Relaxed structures from a DFT study of interstitial O at the P core of the Lomer edge dislocation in GaP (F-43m)

They can include metastable forms and reference structures, such as a clean host or a free molecule. Learned potentials proposed many of the starting structures, and made any amorphous part.

The defect in the dipole's cell (Ga280OP280), relaxed in r2SCAN:
561
Lattice="19.1433 -19.3605 -1.9294 19.1434 19.3605 1.9258 0 0 15.4207" pbc="T T T"
Ga 19.173 -17.302 -0.003
P 17.367 -15.87 -0.003
P 21.187 -15.921 -0.003
Ga 19.656 -11.774 -0.002
Ga 23.494 -11.805 -0.003
Ga 15.907 -11.676 0
Ga 12.147 -11.511 -0.001
P 25.493 -10.456 -0.003
P 21.593 -10.39 -0.003
P 10.21 -10.256 -0.001
P 14.078 -10.264 -0.001
P 17.819 -10.341 -0.001
Ga 8.298 -6.415 -0.001
Ga 12.121 -6.415 -0.001
Ga 15.872 -6.312 -0.002
Ga 19.591 -6.223 -0.002
Ga 23.449 -6.207 -0.002
Ga 27.378 -6.122 -0.001
Ga 31.325 -6.125 -0.002
P 10.21 -5.16 -0.001
P 6.463 -5.024 -0.001
P 13.956 -5.025 -0.001
P 17.657 -4.841 -0.002
P 21.466 -4.827 -0.002
P 25.352 -4.767 0
P 33.351 -4.773 -0.003
P 29.349 -4.649 0.004
Ga 8.998 -1.19 -0.001
Ga 11.419 -1.19 -0.001
Ga 5.327 -0.791 0
Ga 15.087 -0.791 -0.002
Ga 1.473 -0.715 0
Ga 18.941 -0.713 -0.002
Ga 22.825 -0.665 -0.002
Ga 35.875 -0.672 -0.004
Ga 26.777 -0.576 0.002
Ga 31.922 -0.578 -0.004
P 18.797 -18.648 1.925
Ga 21.398 -14.554 1.925
Ga 17.584 -14.51 1.926
P 23.407 -13.202 1.925
P 19.543 -13.142 1.925
P 15.833 -13.002 1.927
Ga 10.21 -8.966 1.927
Ga 14.069 -8.97 1.926
Ga 17.824 -8.999 1.926
Ga 21.598 -9 1.925
Ga 25.487 -9.025 1.925
P 8.277 -7.705 1.927
P 12.144 -7.706 1.926
P 15.948 -7.627 1.926
P 19.69 -7.592 1.926
P 23.53 -7.615 1.923
P 27.423 -7.563 1.925
Ga 10.209 -3.881 1.927
Ga 6.581 -3.717 1.927
Ga 13.838 -3.717 1.926
Ga 17.462 -3.484 1.926
Ga 21.28 -3.452 1.926
Ga 25.22 -3.367 1.929
Ga 33.493 -3.381 1.927
Ga 29.365 -3.219 1.943
P 8.453 -2.428 1.926
P 11.965 -2.429 1.927
P 4.923 -2.128 1.927
P 15.494 -2.128 1.926
P 19.279 -2.063 1.927
P 23.135 -2.028 1.928
P 35.566 -2.036 1.924
P 27.132 -1.909 1.946
P 31.563 -1.934 1.924
Ga 7.86 1.831 1.926
Ga 12.551 1.831 1.926
Ga 3.889 2.012 1.927
Ga 16.52 2.014 1.924
Ga 20.373 2.066 1.92
Ga 34.531 2.117 1.924
Ga 24.128 2.167 1.891
Ga 27.696 2.577 1.931
Ga 30.994 2.559 1.935
P 10.206 2.984 1.926
P 5.991 3.33 1.927
P 14.419 3.33 1.926
P 18.363 3.444 1.925
P 22.16 3.521 1.913
P 25.753 3.777 1.921
P 32.938 3.76 1.927
P 29.352 4.117 1.926
Ga 8.268 7.415 1.926
Ga 12.146 7.414 1.925
Ga 16.067 7.552 1.923
Ga 19.899 7.595 1.923
Ga 23.651 7.693 1.923
Ga 27.415 7.853 1.925
P 10.208 8.881 1.925
P 14.07 8.897 1.921
P 17.964 8.973 1.924
P 21.739 9.025 1.924
P 25.484 9.099 1.925
Ga 16.113 13.15 1.926
Ga 19.97 13.138 1.926
Ga 23.69 13.05 1.925
P 18.094 14.532 1.926
P 21.904 14.52 1.926
Ga 31.36 -6.164 3.833
P 29.408 -4.708 3.833
Ga 22.785 -0.658 3.844
Ga 35.886 -0.671 3.849
Ga 31.94 -0.585 3.847
Ga 26.605 -0.462 3.785
P 24.552 0.861 3.82
Ga 21.96 4.872 3.848
Ga 25.655 5.097 3.85
Ga 14.087 10.322 3.847
P 16.037 11.741 3.85
P 12.159 11.776 3.84
Ga 19.173 -17.302 3.853
P 17.366 -15.871 3.853
P 21.187 -15.921 3.853
Ga 19.657 -11.774 3.853
Ga 23.494 -11.807 3.852
Ga 15.907 -11.675 3.854
Ga 12.147 -11.51 3.854
P 25.493 -10.458 3.852
P 21.593 -10.39 3.853
P 10.209 -10.257 3.854
P 14.078 -10.264 3.854
P 17.82 -10.34 3.854
Ga 8.3 -6.416 3.854
Ga 12.122 -6.415 3.854
Ga 15.873 -6.312 3.853
Ga 19.594 -6.222 3.854
Ga 23.455 -6.213 3.851
Ga 27.396 -6.136 3.86
P 10.211 -5.161 3.854
P 6.465 -5.025 3.854
P 13.957 -5.025 3.854
P 17.658 -4.841 3.853
P 21.471 -4.826 3.855
P 25.362 -4.777 3.852
P 33.376 -4.785 3.851
Ga 8.998 -1.19 3.854
Ga 11.418 -1.191 3.854
Ga 5.331 -0.791 3.854
Ga 15.081 -0.791 3.853
Ga 1.479 -0.714 3.854
Ga 18.925 -0.712 3.852
P 7.429 0.516 3.854
P 12.983 0.517 3.854
P 3.526 0.666 3.855
P 16.881 0.669 3.853
P 20.741 0.723 3.852
P 34.056 0.782 3.85
P 28.207 1.289 3.856
P 30.454 1.265 3.855
Ga 10.206 4.451 3.853
Ga 6.152 4.714 3.854
Ga 14.26 4.714 3.853
Ga 18.154 4.811 3.852
Ga 33.038 5.083 3.854
Ga 29.35 5.363 3.853
P 8.247 5.969 3.854
P 12.165 5.969 3.853
P 16.148 6.159 3.852
P 20.003 6.231 3.851
P 23.718 6.37 3.852
P 27.418 6.57 3.852
P 31.284 6.567 3.853
Ga 10.212 10.323 3.853
Ga 17.967 10.36 3.851
Ga 21.739 10.363 3.852
Ga 25.494 10.392 3.852
P 23.616 11.734 3.852
P 19.874 11.768 3.852
Ga 18.282 15.906 3.854
Ga 22.099 15.876 3.853
P 20.28 17.295 3.853
P 18.797 -18.648 5.782
Ga 21.398 -14.554 5.781
Ga 17.584 -14.51 5.781
P 23.407 -13.202 5.78
P 19.543 -13.142 5.781
P 15.833 -13.002 5.78
Ga 10.211 -8.966 5.782
Ga 14.07 -8.97 5.781
Ga 17.824 -9 5.781
Ga 21.599 -9 5.78
Ga 25.486 -9.029 5.78
P 8.277 -7.705 5.782
P 12.144 -7.706 5.781
P 15.949 -7.627 5.781
P 19.691 -7.592 5.781
P 23.533 -7.616 5.78
P 27.426 -7.575 5.78
Ga 10.21 -3.881 5.782
Ga 6.585 -3.717 5.782
Ga 13.837 -3.718 5.782
Ga 17.456 -3.484 5.781
Ga 21.267 -3.446 5.781
Ga 25.162 -3.39 5.78
Ga 29.683 -3.37 5.78
Ga 33.58 -3.391 5.78
P 8.456 -2.429 5.782
P 11.965 -2.428 5.782
P 4.93 -2.128 5.782
P 15.491 -2.127 5.781
P 19.269 -2.06 5.781
P 23.114 -2.011 5.781
O 28.373 -2.042 5.782
P 31.694 -1.954 5.779
P 35.613 -2.035 5.779
P 26.821 -1.688 5.781
Ga 7.861 1.832 5.782
Ga 12.549 1.832 5.782
Ga 3.889 2.013 5.783
Ga 16.517 2.015 5.781
Ga 20.368 2.068 5.781
Ga 34.529 2.116 5.779
Ga 24.13 2.165 5.781
Ga 27.691 2.575 5.78
Ga 30.985 2.554 5.78
P 10.206 2.985 5.782
P 5.991 3.33 5.782
P 14.417 3.332 5.781
P 18.359 3.446 5.781
P 22.158 3.519 5.781
P 25.75 3.778 5.78
P 32.932 3.755 5.78
P 29.347 4.115 5.78
Ga 8.27 7.414 5.782
Ga 12.148 7.413 5.781
Ga 16.067 7.553 5.781
Ga 19.899 7.595 5.781
Ga 23.65 7.693 5.78
Ga 27.414 7.852 5.78
P 10.21 8.879 5.78
P 14.071 8.898 5.78
P 17.965 8.973 5.781
P 21.739 9.025 5.78
P 25.483 9.099 5.78
Ga 23.694 13.049 5.78
Ga 16.129 13.141 5.777
Ga 19.978 13.135 5.78
P 18.105 14.53 5.781
P 21.91 14.519 5.781
Ga 19.173 -17.302 7.71
P 17.368 -15.87 7.709
P 21.187 -15.921 7.709
Ga 19.657 -11.774 7.708
Ga 23.494 -11.807 7.708
Ga 15.907 -11.676 7.708
Ga 12.147 -11.511 7.709
P 25.493 -10.458 7.709
P 21.593 -10.39 7.708
P 10.21 -10.256 7.709
P 14.078 -10.264 7.709
P 17.82 -10.341 7.708
Ga 8.3 -6.415 7.71
Ga 12.122 -6.415 7.709
Ga 15.873 -6.312 7.709
Ga 19.594 -6.222 7.708
Ga 23.455 -6.213 7.709
Ga 31.36 -6.164 7.726
Ga 27.396 -6.136 7.701
P 10.211 -5.16 7.709
P 6.465 -5.025 7.71
P 13.957 -5.025 7.709
P 17.658 -4.841 7.708
P 21.471 -4.826 7.706
P 25.362 -4.777 7.708
P 33.375 -4.785 7.709
P 29.408 -4.708 7.727
Ga 8.998 -1.19 7.71
Ga 11.418 -1.191 7.71
Ga 5.331 -0.791 7.711
Ga 15.081 -0.791 7.709
Ga 1.479 -0.714 7.712
Ga 18.925 -0.712 7.71
Ga 22.785 -0.658 7.717
Ga 35.886 -0.671 7.71
Ga 31.94 -0.585 7.712
P 7.429 0.516 7.71
P 12.983 0.517 7.709
P 3.526 0.666 7.711
P 16.881 0.67 7.709
P 20.74 0.724 7.71
P 34.056 0.782 7.708
P 24.552 0.862 7.741
P 28.207 1.29 7.704
P 30.454 1.265 7.705
Ga 10.206 4.451 7.71
Ga 6.152 4.713 7.71
Ga 14.26 4.714 7.71
Ga 18.155 4.811 7.71
Ga 21.96 4.872 7.713
Ga 25.655 5.097 7.711
Ga 33.038 5.083 7.705
Ga 29.35 5.363 7.707
P 8.248 5.969 7.71
P 12.166 5.969 7.709
P 16.148 6.159 7.71
P 20.003 6.231 7.71
P 23.718 6.37 7.709
P 27.418 6.57 7.708
P 31.284 6.567 7.707
Ga 10.219 10.319 7.71
Ga 14.086 10.325 7.709
Ga 17.967 10.36 7.709
Ga 21.74 10.363 7.708
Ga 25.495 10.392 7.708
P 16.038 11.742 7.709
P 23.616 11.734 7.708
P 12.158 11.783 7.709
P 19.875 11.769 7.709
Ga 18.314 15.902 7.709
Ga 22.111 15.876 7.708
P 20.298 17.296 7.708
Ga 26.605 -0.461 7.776
P 18.791 -18.649 9.636
Ga 21.398 -14.554 9.636
Ga 17.584 -14.51 9.636
P 23.407 -13.202 9.636
P 19.544 -13.141 9.636
P 15.834 -13.001 9.636
Ga 10.211 -8.965 9.637
Ga 14.07 -8.97 9.636
Ga 17.824 -9 9.636
Ga 21.598 -9 9.636
Ga 25.487 -9.025 9.635
P 8.277 -7.705 9.637
P 12.145 -7.705 9.637
P 15.948 -7.628 9.637
P 19.69 -7.592 9.635
P 23.53 -7.615 9.637
P 27.423 -7.563 9.635
Ga 10.209 -3.881 9.637
Ga 6.581 -3.717 9.637
Ga 13.838 -3.717 9.637
Ga 17.462 -3.484 9.636
Ga 21.28 -3.452 9.635
Ga 25.22 -3.367 9.631
Ga 33.493 -3.381 9.633
Ga 29.365 -3.219 9.617
P 8.453 -2.428 9.637
P 11.965 -2.429 9.637
P 4.923 -2.128 9.638
P 15.494 -2.128 9.636
P 19.279 -2.063 9.635
P 23.135 -2.028 9.634
P 35.566 -2.035 9.635
P 27.132 -1.909 9.614
P 31.563 -1.934 9.635
Ga 7.861 1.832 9.638
Ga 12.551 1.832 9.637
Ga 3.889 2.012 9.639
Ga 16.52 2.015 9.638
Ga 20.373 2.067 9.642
Ga 34.531 2.117 9.635
Ga 27.696 2.577 9.629
Ga 30.994 2.559 9.625
P 10.206 2.985 9.637
P 5.991 3.33 9.638
P 14.419 3.331 9.637
P 18.362 3.445 9.638
P 22.159 3.522 9.649
P 25.753 3.778 9.64
P 32.938 3.76 9.632
P 29.352 4.117 9.634
Ga 8.27 7.414 9.638
Ga 12.149 7.413 9.638
Ga 16.067 7.553 9.638
Ga 19.9 7.595 9.639
Ga 23.651 7.693 9.638
Ga 27.415 7.853 9.635
P 10.211 8.879 9.638
P 14.071 8.898 9.639
P 17.965 8.974 9.638
P 21.739 9.025 9.637
P 25.484 9.099 9.636
Ga 23.694 13.049 9.636
Ga 16.129 13.142 9.64
Ga 19.978 13.136 9.637
P 18.105 14.53 9.636
P 21.91 14.519 9.636
Ga 24.128 2.167 9.671
Ga 19.172 -17.303 11.564
P 17.366 -15.871 11.563
P 21.186 -15.921 11.563
Ga 19.657 -11.774 11.564
Ga 23.494 -11.805 11.563
Ga 15.907 -11.676 11.564
Ga 12.148 -11.51 11.564
P 25.493 -10.456 11.563
P 21.593 -10.39 11.564
P 10.212 -10.255 11.565
P 14.079 -10.264 11.564
P 17.819 -10.341 11.564
Ga 8.298 -6.415 11.565
Ga 12.121 -6.415 11.564
Ga 15.872 -6.312 11.564
Ga 19.591 -6.223 11.564
Ga 23.449 -6.207 11.563
Ga 27.378 -6.122 11.561
Ga 31.325 -6.125 11.561
P 10.21 -5.16 11.565
P 6.463 -5.024 11.565
P 13.956 -5.025 11.564
P 17.656 -4.841 11.564
P 21.466 -4.827 11.563
P 25.352 -4.767 11.56
P 33.351 -4.773 11.563
P 29.348 -4.648 11.556
Ga 8.998 -1.19 11.565
Ga 11.419 -1.19 11.565
Ga 5.327 -0.791 11.565
Ga 15.087 -0.791 11.564
Ga 1.473 -0.715 11.566
Ga 18.941 -0.713 11.564
Ga 22.825 -0.665 11.563
Ga 35.875 -0.672 11.562
Ga 26.777 -0.576 11.558
Ga 31.922 -0.578 11.563
P 7.428 0.515 11.565
P 12.987 0.515 11.564
P 3.522 0.665 11.566
P 16.89 0.667 11.564
P 20.763 0.716 11.564
P 24.644 0.796 11.564
P 34.048 0.782 11.562
P 28.225 1.294 11.56
P 30.466 1.289 11.561
Ga 10.206 4.45 11.565
Ga 6.152 4.714 11.565
Ga 14.261 4.714 11.566
Ga 18.157 4.811 11.567
Ga 21.961 4.872 11.575
Ga 25.66 5.099 11.566
Ga 33.04 5.085 11.56
Ga 29.353 5.363 11.562
P 8.248 5.969 11.566
P 12.166 5.969 11.566
P 16.149 6.159 11.566
P 20.004 6.232 11.569
P 23.721 6.37 11.565
P 27.422 6.573 11.564
P 31.285 6.568 11.563
Ga 10.212 10.323 11.566
Ga 14.086 10.322 11.572
Ga 17.966 10.362 11.566
Ga 21.74 10.364 11.564
Ga 25.495 10.393 11.563
P 16.036 11.742 11.568
P 23.616 11.735 11.564
P 12.159 11.776 11.578
P 19.874 11.769 11.565
Ga 18.282 15.906 11.564
Ga 22.099 15.876 11.564
P 20.28 17.295 11.564
P 18.791 -18.649 13.491
Ga 21.398 -14.554 13.491
Ga 17.584 -14.51 13.491
P 23.407 -13.202 13.49
P 19.544 -13.142 13.491
P 15.834 -13.001 13.493
Ga 10.21 -8.965 13.493
Ga 14.069 -8.97 13.492
Ga 17.823 -9.001 13.492
Ga 21.598 -8.999 13.491
Ga 25.485 -9.023 13.491
Ga 29.35 -9.032 13.49
P 8.276 -7.705 13.493
P 12.144 -7.705 13.492
P 15.948 -7.628 13.492
P 19.689 -7.593 13.491
P 23.53 -7.612 13.491
P 27.417 -7.559 13.49
Ga 10.209 -3.881 13.492
Ga 6.58 -3.716 13.492
Ga 13.838 -3.717 13.492
Ga 17.463 -3.484 13.491
Ga 21.283 -3.451 13.491
Ga 25.22 -3.371 13.49
Ga 33.482 -3.374 13.49
Ga 29.349 -3.223 13.49
P 8.453 -2.428 13.492
P 11.965 -2.429 13.492
P 4.921 -2.129 13.493
P 15.495 -2.128 13.491
P 19.282 -2.064 13.491
P 23.14 -2.03 13.491
P 35.561 -2.035 13.49
P 27.146 -1.924 13.491
P 31.552 -1.931 13.49
Ga 7.86 1.831 13.492
Ga 12.553 1.831 13.492
Ga 3.888 2.012 13.493
Ga 16.525 2.013 13.491
Ga 20.384 2.063 13.491
Ga 24.167 2.125 13.491
Ga 34.528 2.115 13.489
Ga 27.697 2.573 13.49
Ga 30.998 2.568 13.49
P 10.206 2.984 13.492
P 5.991 3.33 13.492
P 14.422 3.329 13.492
P 18.37 3.441 13.491
P 22.185 3.5 13.491
P 25.756 3.773 13.491
P 32.942 3.764 13.49
P 29.35 4.116 13.49
Ga 8.268 7.415 13.493
Ga 12.146 7.414 13.493
Ga 16.067 7.553 13.495
Ga 19.896 7.6 13.492
Ga 23.652 7.695 13.491
Ga 27.417 7.855 13.491
P 10.208 8.881 13.494
P 14.069 8.897 13.497
P 17.962 8.976 13.493
P 21.739 9.026 13.492
P 25.485 9.101 13.491
Ga 16.113 13.15 13.492
Ga 19.97 13.139 13.492
Ga 23.69 13.05 13.491
P 18.094 14.532 13.492
P 21.905 14.52 13.491
P 7.427 0.515 15.42
P 12.987 0.515 15.42
P 3.522 0.665 15.421
P 16.89 0.667 15.419
P 20.764 0.716 15.418
P 24.645 0.796 15.418
P 34.048 0.782 15.417
P 28.225 1.294 15.421
P 30.467 1.289 15.42
Ga 10.206 4.45 15.419
Ga 6.152 4.713 15.42
Ga 14.26 4.713 15.419
Ga 18.158 4.809 15.417
Ga 21.961 4.871 15.408
Ga 25.661 5.098 15.416
Ga 33.04 5.085 15.42
Ga 29.353 5.363 15.418
P 8.247 5.969 15.42
P 12.165 5.968 15.419
P 16.151 6.155 15.419
P 20.005 6.231 15.415
P 23.721 6.369 15.416
P 27.422 6.572 15.417
P 31.285 6.568 15.418
Ga 14.075 10.336 15.42
Ga 17.961 10.364 15.42
Ga 21.737 10.366 15.418
Ga 25.493 10.393 15.419
P 16.029 11.748 15.42
P 23.614 11.735 15.418
P 12.14 11.8 15.42
P 19.87 11.77 15.419
Ga 18.277 15.907 15.419
Ga 22.097 15.877 15.419
P 20.277 17.295 15.419
